Relaxed surfaces of AsRb4Br3 (P21)

Miller indices refer to the conventional cell with roughly a = 6.8 Å, b = 6.8 Å, c = 26.8 Å, beta = 94.5°. A slab's termination, or an adsorbate's site, needn't be the most stable one. Unless it was free, the lattice is the bulk crystal's, which may come from another functional.

A (001) slab (8 As, 24 Br and 32 Rb atoms), relaxed in r2SCAN+rVV10 with the first 32 atoms held:
64
Lattice="6.7594 0 0 0 6.7844 0 0 0 66.8786" pbc="T T F"
Rb 1.341 2.486 21.594
Br 1.279 5.88 21.592
Br 4.721 2.431 21.745
Rb 4.659 5.823 21.662
Br 1.341 2.492 24.982
Rb 4.721 2.437 25.133
Br 4.658 5.828 25.135
Rb 1.28 5.885 25.065
Rb 1.387 2.532 28.352
Br 4.774 2.415 28.554
Rb 4.633 5.808 28.606
Br 1.252 5.931 28.551
Br 1.549 2.662 31.64
Rb 4.977 2.355 31.998
Br 4.552 5.73 32.092
Rb 1.184 6.092 32.057
Rb 2.295 3.077 34.787
Rb 4.475 5.9 35.49
As 5.843 2.225 35.674
As 0.896 0.388 36.038
As 4.275 2.674 37.526
As 2.463 0.837 37.891
Rb 1.096 3.946 38.074
Rb 5.675 6.769 38.778
Rb 4.564 3.754 41.507
Br 1.172 4.117 41.473
Rb 1.597 0.707 41.567
Br 4.929 0.4 41.924
Br 1.394 0.647 45.011
Br 4.632 3.915 45.013
Rb 1.253 4.038 44.958
Rb 4.767 0.53 45.212
Rb 2.522 4.396 7.642
Rb 4.553 0.75 8.755
As 5.967 3.855 8.775
As 0.984 2.056 9.283
As 4.336 4.417 10.566
As 2.588 2.588 11.092
Rb 1.167 5.68 11.109
Rb 5.819 1.862 12.027
Rb 4.548 5.666 14.635
Br 1.151 5.998 14.559
Rb 1.634 2.584 14.748
Br 4.954 2.323 15.125
Rb 1.235 5.915 18.092
Br 1.393 2.523 18.181
Br 4.614 5.806 18.161
Rb 4.763 2.419 18.393
Br 1.3 4.018 48.415
Rb 1.348 0.625 48.468
Rb 4.68 3.974 48.469
Br 4.728 0.582 48.583
Br 1.34 0.619 51.907
Rb 1.323 4.011 51.87
Br 4.704 3.995 51.908
Rb 4.719 0.603 51.971
Rb 1.337 0.618 55.345
Br 1.332 4.01 55.313
Rb 4.711 4.005 55.346
Br 4.718 0.612 55.386
Rb 1.331 4.01 58.726
Br 1.334 0.618 58.77
Rb 4.712 0.616 58.787
Br 4.712 4.008 58.77
